Relaxed point defects in Be2N6Mg2Mo2Ca (P-3m1)

Each is one defect in a periodic cell, named by the atoms that it adds and removes. Nearby atoms may have rearranged, and its site needn't be the most stable one. Unless it was free, the lattice is the bulk crystal's, which may come from another functional.

One interstitial N atom (Be18Ca9Mg18Mo18N55, charge +1), loosely relaxed in r2SCAN:
118
Lattice="8.8702 0 0 4.4351 7.6818 0 0 0 16.0172" pbc="T T T"
Be 1.465 0.859 0.645
Be 4.423 0.87 0.638
Be 7.347 0.882 0.614
Be 2.972 3.428 0.618
Be 5.898 3.421 0.648
Be 8.823 3.435 0.615
Be 4.429 5.95 0.621
Be 7.37 5.973 0.641
Be 10.328 5.983 0.639
N 2.941 1.715 1.12
N 5.889 1.711 1.128
N 8.841 1.713 1.121
N 4.419 4.267 1.128
N 7.367 4.271 1.13
N 10.325 4.296 1.109
N 5.889 6.824 1.126
N 8.845 6.832 1.137
N 11.783 6.816 1.112
Mg 10.313 2.709 2.369
Mg 13.147 7.628 2.374
Mg 5.879 0.007 2.52
Mg 4.422 2.568 2.531
Mg 7.37 2.564 2.516
Mg 5.893 5.119 2.533
Mg 8.842 5.136 2.521
Mg 11.818 5.115 2.521
Mg 7.408 7.67 2.481
N 1.092 0.305 3.798
N 1.752 1.425 3.798
N 4.451 0.865 3.886
N 7.353 0.858 3.86
N 5.925 3.409 3.879
N 8.848 3.433 3.862
N 3.021 3.472 3.908
N 4.405 5.874 3.915
N 7.392 5.954 3.893
N 10.35 5.972 3.867
Mo 8.857 1.715 5.123
Mo 5.937 1.701 5.164
Mo 3.063 1.759 5.227
Mo 7.415 4.248 5.167
Mo 4.444 4.253 5.192
Mo 10.361 4.274 5.161
Mo 5.916 6.693 5.23
Mo 8.877 6.825 5.163
Mo 11.825 6.805 5.163
N 1.511 0.835 6.382
N 4.488 0.844 6.435
N 7.421 0.835 6.398
N 5.944 3.399 6.428
N 8.898 3.405 6.402
N 7.422 5.94 6.44
N 10.356 5.974 6.402
N 2.969 3.432 6.453
N 4.425 5.95 6.451
Ca 1.486 2.535 8.038
Ca 7.407 2.544 8.037
Ca 8.884 5.102 8.049
Ca 4.452 7.673 8.041
Ca 7.404 7.668 8.044
Ca 10.368 7.667 8.047
Ca 4.451 2.553 8.067
Ca 2.951 5.113 8.067
Ca 5.921 5.095 8.073
N 2.954 1.692 9.646
N 5.917 1.692 9.649
N 8.868 1.693 9.649
N 10.344 4.248 9.65
N 5.913 6.817 9.648
N 8.871 6.814 9.644
N 11.829 6.82 9.65
N 7.394 4.249 9.651
N 4.428 4.256 9.655
Mo 1.477 0.847 10.896
Mo 4.433 0.843 10.895
Mo 7.391 0.843 10.899
Mo 2.951 3.404 10.898
Mo 5.911 3.404 10.898
Mo 8.872 3.402 10.899
Mo 4.432 5.968 10.899
Mo 7.392 5.966 10.896
Mo 10.348 5.965 10.898
N 2.952 1.698 12.182
N 5.908 1.698 12.183
N 8.865 1.698 12.184
N 4.43 4.26 12.184
N 7.387 4.259 12.182
N 10.343 4.259 12.185
N 5.91 6.822 12.182
N 8.865 6.821 12.181
N 11.822 6.821 12.185
Mg 2.948 0 13.503
Mg 8.863 0 13.505
Mg 4.425 2.559 13.498
Mg 7.384 2.56 13.503
Mg 10.34 2.56 13.505
Mg 5.906 5.124 13.498
Mg 8.862 5.123 13.503
Mg 11.818 5.122 13.502
Mg 10.34 7.681 13.504
N 1.467 0.859 14.9
N 4.423 0.86 14.897
N 7.376 0.861 14.896
N 2.949 3.422 14.894
N 5.902 3.421 14.896
N 8.855 3.423 14.896
N 4.425 5.977 14.896
N 7.38 5.982 14.899
N 10.333 5.983 14.893
Be 2.94 1.706 15.366
Be 5.885 1.716 15.359
Be 8.854 1.707 15.369
Be 4.428 4.263 15.352
Be 7.363 4.275 15.36
Be 10.331 4.275 15.363
Be 5.898 6.831 15.367
Be 8.849 6.831 15.368
Be 11.805 6.825 15.365

One interstitial N atom (Be18Ca9Mg18Mo18N55, charge +3), loosely relaxed in r2SCAN:
118
Lattice="8.8702 0 0 4.4351 7.6818 0 0 0 16.0172" pbc="T T T"
Be 1.476 0.853 0.633
Be 4.442 0.856 0.62
Be 7.389 0.857 0.618
Be 2.961 3.42 0.62
Be 5.908 3.412 0.608
Be 8.864 3.419 0.616
Be 4.436 5.972 0.618
Be 7.392 5.968 0.616
Be 10.36 5.982 0.622
N 2.943 1.699 1.15
N 5.904 1.704 1.117
N 8.868 1.707 1.14
N 4.428 4.26 1.117
N 7.385 4.263 1.117
N 10.347 4.272 1.128
N 5.913 6.825 1.14
N 8.874 6.824 1.128
N 11.825 6.827 1.128
Mg 7.359 2.564 2.441
Mg 10.342 2.609 2.438
Mg 5.899 5.091 2.441
Mg 8.888 5.131 2.442
Mg 7.431 7.653 2.437
Mg 13.275 7.664 2.45
Mg 5.918 0.015 2.47
Mg 4.43 2.558 2.463
Mg 2.971 5.117 2.47
N 7.364 0.909 3.85
N 5.898 3.407 3.849
N 8.849 3.502 3.822
N 4.466 5.924 3.849
N 7.456 5.916 3.821
N 1.438 0.832 3.931
N 4.427 0.865 3.857
N 2.962 3.403 3.855
N 10.415 6.015 3.869
Mo 3.01 1.739 5.132
Mo 5.892 1.724 5.135
Mo 8.749 2.036 5.127
Mo 4.436 4.244 5.135
Mo 7.385 4.266 5.134
Mo 10.376 4.313 5.14
Mo 6.136 6.557 5.126
Mo 8.92 6.83 5.14
Mo 11.848 6.843 5.138
N 0.653 0.376 5.15
N 1.444 0.837 6.3
N 4.428 0.873 6.387
N 7.361 0.917 6.394
N 2.969 3.401 6.388
N 5.898 3.408 6.386
N 8.85 3.504 6.42
N 4.472 5.918 6.395
N 7.457 5.917 6.42
N 10.413 6.014 6.384
Ca 5.904 0.013 8.058
Ca 4.432 2.558 8.064
Ca 7.371 2.573 8.083
Ca 10.336 2.561 8.083
Ca 2.964 5.105 8.058
Ca 5.914 5.095 8.083
Ca 8.899 5.137 8.093
Ca 7.387 7.67 8.085
Ca 13.266 7.658 8.087
N 2.946 1.7 9.631
N 5.903 1.704 9.645
N 8.859 1.697 9.634
N 4.428 4.258 9.645
N 7.396 4.268 9.648
N 10.348 4.255 9.641
N 5.901 6.822 9.634
N 8.86 6.833 9.641
N 11.809 6.817 9.638
Mo 1.473 0.851 10.888
Mo 4.429 0.851 10.889
Mo 7.383 0.85 10.889
Mo 2.951 3.41 10.89
Mo 5.912 3.414 10.894
Mo 8.868 3.408 10.892
Mo 4.429 5.969 10.889
Mo 7.385 5.975 10.892
Mo 10.346 5.973 10.889
N 2.951 1.703 12.17
N 5.907 1.703 12.172
N 8.865 1.702 12.17
N 4.429 4.264 12.172
N 7.391 4.266 12.173
N 10.344 4.265 12.172
N 5.906 6.826 12.17
N 8.866 6.826 12.172
N 11.822 6.825 12.17
Mg 0 0.001 13.502
Mg 2.956 0 13.502
Mg 5.914 0 13.502
Mg 4.433 2.56 13.502
Mg 7.392 2.561 13.501
Mg 10.348 2.561 13.502
Mg 5.913 5.123 13.501
Mg 8.871 5.122 13.502
Mg 11.826 5.123 13.502
N 1.48 0.856 14.901
N 4.433 0.856 14.897
N 7.396 0.858 14.895
N 2.957 3.413 14.897
N 5.914 3.416 14.886
N 8.873 3.416 14.895
N 4.439 5.979 14.895
N 7.394 5.979 14.894
N 10.353 5.979 14.894
Be 2.947 1.702 15.357
Be 5.909 1.705 15.351
Be 8.87 1.705 15.357
Be 4.431 4.265 15.351
Be 7.386 4.264 15.351
Be 10.346 4.268 15.355
Be 5.912 6.829 15.357
Be 8.869 6.826 15.355
Be 11.828 6.829 15.354

One interstitial N atom (Be18Ca9Mg18Mo18N55, charge -1), loosely relaxed in r2SCAN:
118
Lattice="8.8702 0 0 4.4351 7.6818 0 0 0 16.0172" pbc="T T T"
Be 4.446 0.884 0.587
Be 7.384 0.886 0.586
Be 2.992 3.403 0.586
Be 5.917 3.414 0.64
Be 8.841 3.403 0.587
Be 4.464 5.947 0.585
Be 7.368 5.952 0.587
Be 10.351 5.974 0.621
Be 1.48 0.855 0.66
N 3.003 1.73 0.996
N 8.816 1.731 0.994
N 5.911 6.761 0.994
N 5.911 1.703 1.099
N 4.433 4.261 1.098
N 7.389 4.262 1.097
N 10.346 4.276 1.084
N 8.88 6.817 1.084
N 11.811 6.816 1.086
Mg 10.351 2.683 2.405
Mg 7.501 7.62 2.405
Mg 13.193 7.614 2.405
Mg 5.912 0.01 2.515
Mg 4.415 2.546 2.521
Mg 7.416 2.544 2.523
Mg 2.967 5.11 2.514
Mg 5.914 5.146 2.523
Mg 8.859 5.112 2.511
N 1.473 0.848 2.944
N 10.35 5.974 3.842
N 4.419 0.856 3.868
N 7.415 0.855 3.871
N 2.952 3.394 3.868
N 5.92 3.419 3.854
N 8.885 3.397 3.87
N 4.449 5.992 3.871
N 7.387 5.992 3.87
N 1.482 0.854 4.235
Mo 10.354 4.267 5.147
Mo 8.875 6.83 5.147
Mo 11.824 6.825 5.147
Mo 5.916 1.705 5.151
Mo 4.431 4.269 5.152
Mo 7.405 4.272 5.154
Mo 2.993 1.722 5.277
Mo 8.838 1.724 5.28
Mo 5.916 6.787 5.277
N 4.477 0.841 6.435
N 7.359 0.837 6.434
N 5.921 3.419 6.399
N 2.967 3.452 6.435
N 8.875 3.455 6.435
N 4.406 5.956 6.434
N 7.431 5.956 6.436
N 10.351 5.975 6.393
N 1.484 0.855 6.544
Ca 4.442 2.562 8.011
Ca 7.39 2.561 8.007
Ca 10.351 2.579 8.043
Ca 5.914 5.116 8.007
Ca 8.884 5.126 8.02
Ca 11.816 5.125 8.019
Ca 7.412 7.671 8.041
Ca 10.35 7.667 8.02
Ca 13.286 7.67 8.041
N 2.956 1.7 9.632
N 5.91 1.699 9.626
N 8.861 1.702 9.632
N 4.427 4.262 9.627
N 7.387 4.261 9.626
N 10.344 4.268 9.642
N 5.909 6.818 9.632
N 8.869 6.818 9.641
N 11.816 6.815 9.642
Mo 1.474 0.849 10.878
Mo 4.437 0.85 10.878
Mo 7.387 0.847 10.878
Mo 2.954 3.407 10.879
Mo 5.909 3.411 10.87
Mo 8.866 3.411 10.878
Mo 4.434 5.967 10.88
Mo 7.389 5.966 10.879
Mo 10.342 5.971 10.886
N 2.956 1.701 12.161
N 5.912 1.707 12.16
N 8.865 1.703 12.16
N 4.435 4.26 12.16
N 7.385 4.26 12.16
N 10.346 4.262 12.165
N 5.911 6.822 12.161
N 8.866 6.824 12.165
N 11.824 6.822 12.164
Mg 1.48 2.559 13.484
Mg 4.435 2.557 13.478
Mg 7.395 2.559 13.48
Mg 2.958 5.12 13.483
Mg 5.915 5.122 13.48
Mg 8.873 5.12 13.482
Mg 4.437 7.68 13.484
Mg 7.393 7.68 13.484
Mg 10.35 7.68 13.483
N 4.453 0.848 14.841
N 7.381 0.848 14.84
N 1.482 0.854 14.834
N 2.963 3.43 14.841
N 8.873 3.431 14.84
N 4.426 5.965 14.841
N 7.409 5.966 14.841
N 5.917 3.415 14.868
N 10.352 5.975 14.865
Be 2.956 1.702 15.327
Be 5.911 1.708 15.33
Be 8.868 1.702 15.327
Be 4.437 4.26 15.329
Be 7.389 4.262 15.331
Be 10.347 4.27 15.338
Be 5.912 6.826 15.328
Be 8.874 6.82 15.338
Be 11.82 6.821 15.339

One interstitial N atom (Be18Ca9Mg18Mo18N55, charge -3), loosely relaxed in r2SCAN:
118
Lattice="8.8702 0 0 4.4351 7.6818 0 0 0 16.0172" pbc="T T T"
Be 1.486 0.859 0.657
Be 4.435 0.859 0.657
Be 7.395 0.853 0.655
Be 2.961 3.412 0.658
Be 5.91 3.412 0.655
Be 8.88 3.414 0.655
Be 4.436 5.978 0.655
Be 7.396 5.984 0.655
Be 10.354 5.978 0.655
N 2.954 1.704 1.101
N 5.91 1.705 1.105
N 8.87 1.705 1.105
N 4.433 4.264 1.105
N 7.39 4.265 1.101
N 10.347 4.265 1.105
N 5.912 6.827 1.105
N 8.868 6.827 1.105
N 11.824 6.826 1.103
Mg 0.014 0.008 2.539
Mg 5.904 0.007 2.542
Mg 7.396 2.566 2.525
Mg 2.959 5.11 2.542
Mg 5.92 5.121 2.526
Mg 8.869 5.121 2.528
Mg 2.961 0.019 2.575
Mg 1.497 2.555 2.576
Mg 4.422 2.553 2.578
N 1.493 0.863 3.825
N 4.432 0.865 3.825
N 7.398 0.86 3.773
N 2.964 3.408 3.824
N 5.935 3.427 3.796
N 8.868 3.43 3.795
N 4.444 5.979 3.777
N 7.402 5.968 3.794
N 10.345 5.974 3.787
Mo 5.969 1.705 5.091
Mo 8.823 1.706 5.087
Mo 4.462 4.313 5.094
Mo 7.399 4.272 5.082
Mo 10.345 4.302 5.101
Mo 5.889 6.792 5.09
Mo 8.898 6.808 5.101
Mo 11.828 6.832 5.094
Mo 2.934 1.691 5.338
N 1.249 0.725 6.288
N 4.672 0.749 6.301
N 2.982 3.677 6.304
N 7.402 0.85 6.378
N 5.936 3.428 6.35
N 8.863 3.434 6.353
N 4.435 5.988 6.376
N 7.403 5.959 6.352
N 10.353 5.98 6.372
N 2.923 1.688 7.146
Ca 7.393 2.559 7.945
Ca 5.915 5.121 7.943
Ca 8.869 5.122 7.948
Ca 8.868 0.001 7.997
Ca 4.515 2.606 8.016
Ca 10.256 2.623 8.042
Ca 11.825 5.136 7.987
Ca 7.398 7.573 8.042
Ca 10.361 7.676 7.988
N 7.384 4.263 9.627
N 2.947 1.701 9.736
N 5.923 1.692 9.655
N 8.846 1.693 9.661
N 4.43 4.28 9.653
N 10.344 4.285 9.661
N 5.89 6.808 9.659
N 8.886 6.813 9.66
N 11.821 6.824 9.663
Mo 1.475 0.847 10.918
Mo 7.388 0.846 10.911
Mo 4.428 0.855 10.915
Mo 2.957 3.407 10.915
Mo 5.911 3.411 10.892
Mo 8.861 3.417 10.896
Mo 4.425 5.972 10.911
Mo 7.394 5.967 10.897
Mo 10.347 5.971 10.912
N 2.951 1.703 12.225
N 5.911 1.706 12.198
N 8.864 1.708 12.199
N 4.435 4.263 12.199
N 7.386 4.264 12.188
N 10.342 4.263 12.2
N 5.912 6.819 12.199
N 8.866 6.824 12.201
N 11.823 6.826 12.206
Mg 0.002 0.001 13.506
Mg 5.915 0.002 13.507
Mg 4.437 2.562 13.509
Mg 7.392 2.561 13.504
Mg 10.348 2.562 13.511
Mg 2.958 5.121 13.507
Mg 5.914 5.121 13.505
Mg 8.871 5.122 13.504
Mg 7.392 7.681 13.51
N 1.481 0.856 14.892
N 4.441 0.856 14.892
N 7.396 0.857 14.891
N 2.961 3.419 14.892
N 5.917 3.417 14.89
N 8.875 3.418 14.89
N 4.44 5.978 14.891
N 7.396 5.978 14.89
N 10.353 5.978 14.891
Be 2.956 1.706 15.378
Be 5.912 1.704 15.379
Be 8.869 1.704 15.379
Be 4.433 4.267 15.379
Be 7.391 4.266 15.379
Be 10.349 4.267 15.379
Be 5.911 6.828 15.379
Be 8.871 6.828 15.379
Be 11.826 6.827 15.378

One interstitial N atom (Be18Ca9Mg18Mo18N55, charge -2, atomic moments summing to 0.8 μB), loosely relaxed in r2SCAN:
118
Lattice="8.8702 0 0 4.4351 7.6818 0 0 0 16.0172" pbc="T T T"
Be 7.394 0.855 0.649
Be 4.437 5.977 0.649
Be 10.352 5.977 0.649
Be 1.485 0.858 0.653
Be 4.435 0.859 0.653
Be 2.961 3.412 0.653
Be 5.91 3.413 0.651
Be 8.879 3.414 0.651
Be 7.395 5.984 0.651
N 2.955 1.705 1.111
N 5.91 1.705 1.11
N 8.869 1.705 1.11
N 4.433 4.264 1.11
N 7.39 4.265 1.108
N 10.347 4.265 1.11
N 5.912 6.827 1.11
N 8.868 6.827 1.11
N 11.825 6.826 1.109
Mg 0.007 0.004 2.521
Mg 5.908 0.004 2.523
Mg 7.394 2.568 2.515
Mg 2.957 5.114 2.523
Mg 5.92 5.12 2.517
Mg 8.867 5.12 2.52
Mg 2.96 0.012 2.555
Mg 1.491 2.558 2.556
Mg 4.426 2.556 2.559
N 1.482 0.857 3.828
N 4.442 0.857 3.828
N 7.395 0.863 3.783
N 2.963 3.421 3.828
N 5.929 3.424 3.807
N 8.871 3.422 3.806
N 4.444 5.974 3.785
N 7.399 5.976 3.806
N 10.345 5.973 3.79
Mo 5.956 1.692 5.092
Mo 8.829 1.689 5.091
Mo 4.444 4.311 5.094
Mo 7.401 4.276 5.094
Mo 10.352 4.305 5.101
Mo 5.877 6.805 5.093
Mo 8.907 6.814 5.101
Mo 11.827 6.83 5.096
Mo 2.937 1.688 5.312
N 1.252 0.728 6.284
N 4.673 0.743 6.295
N 5.937 3.429 6.349
N 2.977 3.677 6.296
N 7.397 0.849 6.367
N 8.866 3.428 6.352
N 4.433 5.984 6.367
N 7.4 5.969 6.353
N 10.355 5.979 6.37
N 2.94 1.693 7.123
Ca 4.518 2.61 8.034
Ca 7.393 2.559 7.961
Ca 5.912 5.123 7.962
Ca 8.872 5.122 7.962
Ca 11.827 5.134 8.008
Ca 10.359 7.675 8.009
Ca 13.301 7.679 8.007
Ca 10.265 2.615 8.054
Ca 7.396 7.582 8.058
N 7.39 4.263 9.623
N 2.953 1.702 9.729
N 5.923 1.696 9.655
N 8.845 1.691 9.657
N 4.429 4.279 9.656
N 10.342 4.287 9.658
N 5.889 6.814 9.657
N 8.883 6.809 9.659
N 11.825 6.824 9.661
Mo 4.431 0.85 10.916
Mo 7.385 0.847 10.91
Mo 1.478 0.855 10.917
Mo 2.95 3.407 10.916
Mo 5.917 3.417 10.896
Mo 8.866 3.412 10.899
Mo 4.431 5.971 10.91
Mo 7.384 5.967 10.899
Mo 10.349 5.976 10.911
N 2.954 1.703 12.222
N 5.911 1.707 12.196
N 8.863 1.705 12.198
N 4.433 4.263 12.196
N 7.39 4.264 12.185
N 10.342 4.266 12.199
N 5.91 6.823 12.198
N 8.864 6.821 12.198
N 11.826 6.826 12.203
Mg 0.002 0.001 13.51
Mg 2.958 -0.001 13.512
Mg 5.915 0.001 13.508
Mg 4.438 2.562 13.511
Mg 7.393 2.562 13.506
Mg 10.348 2.562 13.511
Mg 2.958 5.122 13.509
Mg 5.915 5.122 13.505
Mg 8.872 5.122 13.507
N 1.482 0.857 14.895
N 4.44 0.857 14.895
N 7.396 0.857 14.894
N 2.961 3.419 14.895
N 5.918 3.418 14.892
N 8.874 3.417 14.893
N 4.44 5.978 14.894
N 7.396 5.978 14.893
N 10.353 5.978 14.894
Be 2.956 1.706 15.377
Be 5.912 1.705 15.377
Be 8.87 1.705 15.378
Be 4.433 4.266 15.377
Be 7.391 4.266 15.378
Be 10.349 4.267 15.378
Be 5.912 6.828 15.378
Be 8.87 6.828 15.378
Be 11.826 6.827 15.377

One interstitial Ca atom (Be18Ca10Mg18Mo18N54, charge +2), loosely relaxed in r2SCAN:
118
Lattice="8.8702 0 0 4.4351 7.6818 0 0 0 16.0172" pbc="T T T"
Be 4.437 0.856 0.688
Be 1.679 0.976 0.699
Be 7.198 0.995 0.705
Be 2.958 3.416 0.688
Be 5.916 3.417 0.688
Be 8.871 3.476 0.712
Be 4.455 5.736 0.706
Be 7.444 5.946 0.712
Be 10.301 5.948 0.712
N 8.86 1.755 1.079
N 5.949 6.793 1.079
N 11.785 6.801 1.079
N 2.998 1.73 1.174
N 5.863 1.732 1.173
N 4.432 4.21 1.173
N 7.389 4.265 1.162
N 10.344 4.265 1.163
N 8.866 6.825 1.163
Mg 4.434 2.56 2.606
Mg 7.373 2.602 2.623
Mg 10.368 2.601 2.619
Mg 5.939 5.086 2.622
Mg 8.872 5.123 2.618
Mg 11.804 5.089 2.615
Mg 7.435 7.679 2.618
Mg 10.308 7.679 2.614
Ca 0 0 2.659
N 4.441 0.863 3.92
N 2.966 3.417 3.919
N 5.91 3.415 3.92
N 8.875 3.418 3.902
N 7.395 5.978 3.902
N 10.354 5.979 3.902
N 1.565 0.905 3.953
N 7.314 0.903 3.954
N 4.439 5.884 3.955
Mo 2.967 1.717 5.221
Mo 5.913 1.717 5.221
Mo 8.873 1.722 5.208
Mo 4.437 4.263 5.22
Mo 7.397 4.27 5.2
Mo 10.349 4.273 5.199
Mo 5.927 6.826 5.209
Mo 8.874 6.826 5.199
Mo 11.818 6.823 5.209
N 8.876 3.426 6.444
N 7.402 5.976 6.443
N 10.349 5.977 6.446
N 1.483 0.859 6.456
N 4.442 0.853 6.454
N 7.4 0.857 6.457
N 2.958 3.423 6.457
N 5.919 3.422 6.457
N 4.441 5.982 6.458
Ca 0.001 0.001 8.061
Ca 4.434 2.56 8.061
Ca 7.394 2.561 8.057
Ca 10.346 2.561 8.057
Ca 5.914 5.124 8.058
Ca 8.869 5.122 8.054
Ca 11.826 5.124 8.057
Ca 7.391 7.68 8.056
Ca 10.35 7.681 8.057
N 2.951 1.701 9.661
N 5.909 1.703 9.663
N 8.864 1.702 9.667
N 4.427 4.264 9.662
N 7.387 4.263 9.662
N 10.342 4.265 9.661
N 5.909 6.825 9.667
N 8.864 6.822 9.661
N 11.822 6.823 9.667
Mo 4.432 0.849 10.903
Mo 1.477 0.854 10.907
Mo 7.385 0.85 10.907
Mo 2.95 3.41 10.903
Mo 5.909 3.413 10.903
Mo 8.869 3.414 10.907
Mo 4.433 5.97 10.907
Mo 7.39 5.971 10.907
Mo 10.344 5.973 10.907
N 2.954 1.704 12.193
N 5.907 1.705 12.191
N 8.866 1.712 12.199
N 4.429 4.262 12.191
N 7.388 4.264 12.189
N 10.345 4.266 12.189
N 5.917 6.822 12.2
N 8.866 6.825 12.19
N 11.818 6.821 12.201
Mg 0.001 0.001 13.403
Mg 2.977 0.006 13.467
Mg 5.893 0.007 13.465
Mg 1.494 2.576 13.465
Mg 4.434 2.56 13.459
Mg 7.373 2.576 13.461
Mg 2.952 5.1 13.465
Mg 5.917 5.097 13.46
Mg 8.87 5.122 13.484
N 1.497 0.867 14.929
N 4.438 0.859 14.912
N 7.378 0.873 14.927
N 2.961 3.416 14.912
N 5.916 3.417 14.912
N 8.873 3.479 14.889
N 7.448 5.947 14.889
N 10.299 5.948 14.889
N 4.443 5.955 14.926
Be 3.006 1.735 15.342
Be 5.857 1.737 15.343
Be 8.856 1.95 15.333
Be 4.433 4.203 15.343
Be 6.115 6.692 15.334
Be 11.62 6.704 15.341
Be 7.389 4.266 15.376
Be 10.345 4.267 15.377
Be 8.868 6.825 15.377
Mg 8.868 -0.001 16.01

One interstitial Mg atom (Be18Ca9Mg19Mo18N54, charge +2), loosely relaxed in r2SCAN:
118
Lattice="8.8702 0 0 4.4351 7.6818 0 0 0 16.0172" pbc="T T T"
Be 4.438 0.854 0.66
Be 1.664 0.975 0.707
Be 7.202 0.97 0.711
Be 2.958 3.416 0.66
Be 5.919 3.417 0.661
Be 8.874 3.471 0.69
Be 4.456 5.749 0.708
Be 7.44 5.949 0.69
Be 10.308 5.953 0.69
N 2.998 1.73 1.142
N 5.866 1.73 1.141
N 8.868 1.717 1.105
N 4.433 4.213 1.141
N 7.39 4.265 1.132
N 10.347 4.266 1.133
N 5.92 6.814 1.105
N 8.868 6.825 1.133
N 11.815 6.823 1.104
Mg 4.436 2.56 2.559
Mg 7.39 2.585 2.583
Mg 10.355 2.586 2.583
Mg 5.935 5.105 2.585
Mg 8.872 5.123 2.581
Mg 11.811 5.108 2.578
Mg 4.435 7.681 2.636
Mg 7.414 7.674 2.578
Mg 10.327 7.674 2.581
N 1.488 0.86 3.849
N 4.439 0.858 3.862
N 7.391 0.861 3.852
N 2.964 3.418 3.861
N 5.918 3.417 3.863
N 8.876 3.42 3.859
N 4.44 5.972 3.851
N 7.398 5.978 3.859
N 10.353 5.978 3.859
Mo 2.958 1.711 5.146
Mo 5.916 1.709 5.147
Mo 8.877 1.714 5.147
Mo 4.44 4.272 5.147
Mo 5.921 6.832 5.147
Mo 11.828 6.829 5.149
Mo 7.4 4.272 5.151
Mo 10.354 4.27 5.151
Mo 8.875 6.83 5.15
N 1.484 0.858 6.394
N 4.44 0.859 6.394
N 7.4 0.86 6.391
N 2.965 3.419 6.396
N 5.921 3.419 6.394
N 8.877 3.419 6.397
N 4.443 5.982 6.393
N 7.398 5.98 6.396
N 10.354 5.979 6.397
Ca 0 0 8.008
Ca 2.957 0 8.007
Ca 5.915 0.001 8.006
Ca 1.48 2.56 8.007
Ca 4.437 2.56 8.008
Ca 7.393 2.56 8.007
Ca 2.958 5.122 8.007
Ca 5.914 5.121 8.006
Ca 8.871 5.121 8.01
N 2.948 1.701 9.62
N 5.911 1.699 9.62
N 8.867 1.704 9.621
N 4.431 4.266 9.619
N 7.385 4.262 9.62
N 10.345 4.261 9.619
N 5.909 6.82 9.62
N 8.866 6.825 9.62
N 11.819 6.822 9.622
Mo 1.473 0.845 10.866
Mo 4.431 0.854 10.865
Mo 7.394 0.85 10.867
Mo 2.958 3.411 10.864
Mo 5.906 3.408 10.863
Mo 8.867 3.414 10.867
Mo 4.431 5.974 10.867
Mo 7.392 5.972 10.867
Mo 10.342 5.968 10.869
N 2.951 1.703 12.156
N 5.911 1.702 12.155
N 8.868 1.713 12.165
N 4.432 4.265 12.156
N 7.388 4.265 12.153
N 10.344 4.262 12.154
N 5.918 6.819 12.165
N 8.868 6.824 12.154
N 11.816 6.821 12.165
Mg 0.002 0.001 13.377
Mg 2.981 0.008 13.435
Mg 5.893 0.008 13.437
Mg 1.496 2.574 13.439
Mg 4.435 2.559 13.434
Mg 7.372 2.577 13.43
Mg 2.953 5.096 13.433
Mg 5.917 5.097 13.435
Mg 8.872 5.121 13.456
N 1.493 0.857 14.912
N 4.44 0.857 14.883
N 7.388 0.869 14.91
N 2.96 3.415 14.883
N 5.917 3.417 14.884
N 8.874 3.469 14.875
N 4.438 5.963 14.91
N 7.442 5.952 14.874
N 10.309 5.951 14.874
Be 2.999 1.728 15.326
Be 5.868 1.732 15.326
Be 8.848 1.932 15.307
Be 4.433 4.211 15.325
Be 6.109 6.717 15.307
Be 11.642 6.705 15.309
Be 7.388 4.265 15.355
Be 10.349 4.265 15.355
Be 8.87 6.828 15.355
Mg 0.001 -0.001 16.015
